Relaxed structures: Fm-3m LiCl(100) on C2/m As2Te3(201)

8 cells of LiCl(100) on 2 of As2Te3(201), with [03-1] along [010]; the film is strained by +1.7% and −1.4% in the plane and +0.1% along its normal. The learned potential PET-MAD placed the film on the substrate, for up to three pairs of terminations. DFT then relaxed up to 6 Å on each side of the interface, with the rest of the substrate held and the rest of the film rigid, and the same atoms of each slab alone.

The interface (32 As, 64 Cl, 64 Li and 48 Te atoms), relaxed in r2SCAN+rVV10:
208
Lattice="-8.0433 0 0 -2.0108 -12.8839 0 0 0 56" pbc="T T F"
Te -6.025 -12.171 6.993
Te -2.004 -12.171 6.993
Te -8.037 -8.785 7.551
Te -4.016 -8.785 7.551
Te -6.038 -5.152 8.251
Te -2.016 -5.152 8.251
As -8.032 -1.547 8.296
As -4.01 -1.547 8.296
As -8.045 -11.185 8.836
As -4.023 -11.185 8.836
As -6.035 -8.048 9.432
As -2.014 -8.048 9.432
As -8.04 -4.759 10.033
As -4.018 -4.759 10.033
Te -6.021 -1.137 10.039
Te -2 -1.137 10.039
Te -6.026 -10.426 10.727
Te -2.005 -10.426 10.727
Te -8.038 -7.056 11.32
Te -4.016 -7.056 11.32
Te -6.033 -3.829 12.64
Te -2.011 -3.829 12.64
Te -8.043 -0.462 13.283
Te -4.022 -0.462 13.283
As -6.032 -6.161 13.879
As -2.011 -6.161 13.879
Te -8.043 -9.829 14.024
Te -4.022 -9.829 14.024
As -8.043 -2.903 14.561
As -4.022 -2.903 14.561
As -8.043 -12.614 15.133
As -4.022 -12.614 15.133
Te -8.043 -5.688 15.669
Te -4.022 -5.688 15.669
As -6.033 -9.356 15.815
As -2.011 -9.356 15.815
Te -6.033 -2.171 16.41
Te -2.011 -2.171 16.41
Te -6.032 -11.688 17.053
Te -2.011 -11.688 17.053
Te -8.043 -8.456 18.321
Te -4.022 -8.456 18.321
Te -6.032 -5.089 18.964
Te -2.011 -5.089 18.964
As -8.043 -10.788 19.559
As -4.022 -10.788 19.559
Te -8.043 -1.572 19.705
Te -4.022 -1.572 19.705
As -6.032 -7.53 20.242
As -2.011 -7.53 20.242
As -8.043 -4.357 20.813
As -4.022 -4.357 20.813
Te -6.032 -10.315 21.35
Te -2.011 -10.315 21.35
As -6.032 -1.099 21.496
As -2.011 -1.099 21.496
Te -8.043 -6.798 22.091
Te -4.022 -6.798 22.091
Te -6.032 -3.431 22.734
Te -2.011 -3.431 22.734
Te -8.052 -0.215 24.069
Te -4.019 -0.214 24.069
Te -8.037 -9.728 24.618
Te -4.016 -9.727 24.642
Te -2.009 -6.258 25.224
Te -5.981 -6.242 25.232
As -8.041 -2.494 25.375
As -4.021 -2.5 25.369
As -8.033 -12.113 25.959
As -4.014 -12.133 25.96
As -6.017 -8.989 26.476
As -2.002 -8.978 26.513
As -8.021 -5.707 26.935
As -3.993 -5.771 27
Te -6.03 -2.019 27.148
Te -2.013 -2.029 27.148
Te -6.048 -11.371 27.798
Te -1.999 -11.383 27.807
Te -4.008 -8.04 28.276
Te -8.045 -7.895 28.298
Cl -7.568 -12.653 31.146
Cl -7.303 -4.587 31.094
Cl -4.042 -2.974 31.08
Cl -0.779 -1.361 31.081
Cl -4.304 -11.014 31.192
Cl -2.534 -6.169 31.208
Li -1.917 -11.84 31.3
Cl -9.094 -9.459 31.262
Cl -5.828 -7.816 31.344
Li -8.196 -6.982 31.328
Li -4.928 -5.387 31.343
Li -1.653 -3.774 31.293
Li -6.43 -2.177 31.282
Li -3.168 -0.563 31.303
Li -6.689 -10.241 31.37
Li -3.416 -8.597 31.387
Li -7.574 -12.652 33.704
Li -4.297 -11.032 33.722
Li -2.537 -6.186 33.727
Li -7.317 -4.588 33.696
Cl -1.651 -3.762 33.737
Li -4.045 -2.973 33.69
Cl -6.437 -2.179 33.728
Li -0.777 -1.365 33.693
Cl -3.169 -0.576 33.739
Cl -1.921 -11.863 33.759
Cl -6.695 -10.252 33.792
Li -9.078 -9.428 33.75
Cl -3.415 -8.614 33.799
Li -5.819 -7.812 33.777
Cl -8.206 -6.986 33.78
Cl -4.925 -5.364 33.768
Cl -7.569 -12.641 36.294
Li -1.913 -11.836 36.294
Cl -4.301 -11.031 36.294
Li -6.689 -10.225 36.294
Cl -9.077 -9.42 36.294
Li -3.421 -8.615 36.294
Cl -5.809 -7.81 36.294
Li -8.197 -7.004 36.294
Cl -2.542 -6.199 36.294
Li -4.93 -5.394 36.294
Cl -7.317 -4.589 36.294
Li -1.662 -3.783 36.294
Cl -4.05 -2.978 36.294
Li -6.438 -2.173 36.294
Cl -0.782 -1.368 36.294
Li -3.17 -0.562 36.294
Li -7.569 -12.641 38.839
Cl -1.913 -11.836 38.839
Li -4.301 -11.031 38.839
Cl -6.689 -10.225 38.839
Li -9.077 -9.42 38.839
Cl -3.421 -8.615 38.839
Li -5.809 -7.81 38.839
Cl -8.197 -7.004 38.839
Li -2.542 -6.199 38.839
Cl -4.93 -5.394 38.839
Li -7.317 -4.589 38.839
Cl -1.662 -3.783 38.839
Li -4.05 -2.978 38.839
Cl -6.438 -2.173 38.839
Li -0.782 -1.368 38.839
Cl -3.17 -0.562 38.839
Cl -7.569 -12.641 41.383
Li -1.913 -11.836 41.383
Cl -4.301 -11.031 41.383
Li -6.689 -10.225 41.383
Cl -9.077 -9.42 41.383
Li -3.421 -8.615 41.383
Cl -5.809 -7.81 41.383
Li -8.197 -7.004 41.383
Cl -2.542 -6.199 41.383
Li -4.93 -5.394 41.383
Cl -7.317 -4.589 41.383
Li -1.662 -3.783 41.383
Cl -4.05 -2.978 41.383
Li -6.438 -2.173 41.383
Cl -0.782 -1.368 41.383
Li -3.17 -0.562 41.383
Li -7.569 -12.641 43.927
Cl -1.913 -11.836 43.927
Li -4.301 -11.031 43.927
Cl -6.689 -10.225 43.927
Li -9.077 -9.42 43.927
Cl -3.421 -8.615 43.927
Li -5.809 -7.81 43.927
Cl -8.197 -7.004 43.927
Li -2.542 -6.199 43.927
Cl -4.93 -5.394 43.927
Li -7.317 -4.589 43.927
Cl -1.662 -3.783 43.927
Li -4.05 -2.978 43.927
Cl -6.438 -2.173 43.927
Li -0.782 -1.368 43.927
Cl -3.17 -0.562 43.927
Cl -7.57 -12.644 46.444
Cl -4.303 -11.033 46.444
Cl -9.078 -9.423 46.444
Cl -5.811 -7.812 46.444
Cl -2.543 -6.202 46.444
Cl -7.319 -4.591 46.444
Cl -4.051 -2.981 46.444
Cl -0.784 -1.37 46.444
Li -1.904 -11.829 46.509
Li -6.679 -10.219 46.509
Li -3.412 -8.608 46.509
Li -8.188 -6.998 46.509
Li -4.92 -5.387 46.509
Li -1.652 -3.777 46.509
Li -6.428 -2.166 46.509
Li -3.16 -0.556 46.509
Li -7.565 -12.639 48.871
Li -4.297 -11.028 48.871
Li -9.073 -9.418 48.871
Li -5.805 -7.807 48.871
Li -2.538 -6.197 48.871
Li -7.314 -4.587 48.871
Li -4.046 -2.976 48.871
Li -0.778 -1.365 48.871
Cl -1.912 -11.838 49.048
Cl -6.688 -10.227 49.048
Cl -3.42 -8.617 49.048
Cl -8.196 -7.006 49.048
Cl -4.928 -5.396 49.048
Cl -1.661 -3.785 49.048
Cl -6.436 -2.175 49.048
Cl -3.169 -0.564 49.048

The strained slab of Fm-3m LiCl(100) alone (64 Cl and 64 Li atoms), relaxed in r2SCAN+rVV10:
128
Lattice="-8.0433 0 0 -2.0108 -12.8839 0 0 0 32" pbc="T T F"
Cl -7.57 -12.648 7.062
Cl -4.298 -11.035 7.062
Cl -9.072 -9.421 7.063
Cl -5.805 -7.813 7.062
Cl -2.54 -6.2 7.064
Cl -7.316 -4.592 7.064
Cl -4.051 -2.984 7.064
Cl -0.785 -1.378 7.064
Li -1.912 -11.84 7.25
Li -6.68 -10.215 7.246
Li -8.187 -6.994 7.245
Li -4.92 -5.396 7.249
Li -1.656 -3.775 7.247
Li -6.434 -2.172 7.245
Li -3.172 -0.567 7.245
Li -3.41 -8.617 7.251
Li -7.564 -12.645 9.593
Li -4.298 -11.029 9.589
Li -9.07 -9.422 9.585
Li -5.804 -7.804 9.592
Li -2.527 -6.189 9.591
Li -7.315 -4.59 9.592
Li -4.049 -2.981 9.591
Li -0.78 -1.37 9.595
Cl -1.912 -11.837 9.666
Cl -6.687 -10.23 9.665
Cl -3.42 -8.614 9.667
Cl -8.193 -7.007 9.666
Cl -4.928 -5.395 9.666
Cl -1.662 -3.791 9.668
Cl -6.439 -2.174 9.666
Cl -3.169 -0.568 9.666
Cl -7.567 -12.642 12.185
Li -1.912 -11.837 12.185
Cl -4.3 -11.032 12.185
Li -6.688 -10.226 12.185
Cl -9.075 -9.421 12.185
Li -3.42 -8.616 12.185
Cl -5.808 -7.811 12.185
Li -8.196 -7.005 12.185
Cl -2.54 -6.2 12.185
Li -4.928 -5.395 12.185
Cl -7.316 -4.59 12.185
Li -1.661 -3.784 12.185
Cl -4.048 -2.979 12.185
Li -6.436 -2.174 12.185
Cl -0.781 -1.369 12.185
Li -3.169 -0.563 12.185
Li -7.567 -12.642 14.729
Cl -1.912 -11.837 14.729
Li -4.3 -11.032 14.729
Cl -6.688 -10.226 14.729
Li -9.075 -9.421 14.729
Cl -3.42 -8.616 14.729
Li -5.808 -7.811 14.729
Cl -8.196 -7.005 14.729
Li -2.54 -6.2 14.729
Cl -4.928 -5.395 14.729
Li -7.316 -4.59 14.729
Cl -1.661 -3.784 14.729
Li -4.048 -2.979 14.729
Cl -6.436 -2.174 14.729
Li -0.781 -1.369 14.729
Cl -3.169 -0.563 14.729
Cl -7.567 -12.642 17.273
Li -1.912 -11.837 17.273
Cl -4.3 -11.032 17.273
Li -6.688 -10.226 17.273
Cl -9.075 -9.421 17.273
Li -3.42 -8.616 17.273
Cl -5.808 -7.811 17.273
Li -8.196 -7.005 17.273
Cl -2.54 -6.2 17.273
Li -4.928 -5.395 17.273
Cl -7.316 -4.59 17.273
Li -1.661 -3.784 17.273
Cl -4.048 -2.979 17.273
Li -6.436 -2.174 17.273
Cl -0.781 -1.369 17.273
Li -3.169 -0.563 17.273
Li -7.567 -12.642 19.817
Cl -1.912 -11.837 19.817
Li -4.3 -11.032 19.817
Cl -6.688 -10.226 19.817
Li -9.075 -9.421 19.817
Cl -3.42 -8.616 19.817
Li -5.808 -7.811 19.817
Cl -8.196 -7.005 19.817
Li -2.54 -6.2 19.817
Cl -4.928 -5.395 19.817
Li -7.316 -4.59 19.817
Cl -1.661 -3.784 19.817
Li -4.048 -2.979 19.817
Cl -6.436 -2.174 19.817
Li -0.781 -1.369 19.817
Cl -3.169 -0.563 19.817
Cl -7.569 -12.645 22.334
Cl -4.301 -11.034 22.334
Cl -9.077 -9.424 22.334
Cl -5.809 -7.813 22.334
Cl -2.542 -6.203 22.334
Cl -7.317 -4.592 22.334
Cl -4.05 -2.982 22.334
Cl -0.782 -1.371 22.334
Li -1.902 -11.83 22.399
Li -6.678 -10.22 22.399
Li -3.41 -8.609 22.399
Li -8.186 -6.999 22.399
Li -4.918 -5.388 22.399
Li -1.651 -3.778 22.399
Li -6.427 -2.167 22.399
Li -3.159 -0.557 22.399
Li -7.563 -12.64 24.762
Li -4.296 -11.029 24.762
Li -9.072 -9.419 24.762
Li -5.804 -7.808 24.762
Li -2.536 -6.198 24.762
Li -7.312 -4.588 24.762
Li -4.045 -2.977 24.762
Li -0.777 -1.367 24.762
Cl -1.91 -11.839 24.938
Cl -6.686 -10.228 24.938
Cl -3.418 -8.618 24.938
Cl -8.194 -7.007 24.938
Cl -4.927 -5.397 24.938
Cl -1.659 -3.786 24.938
Cl -6.435 -2.176 24.938
Cl -3.167 -0.565 24.938
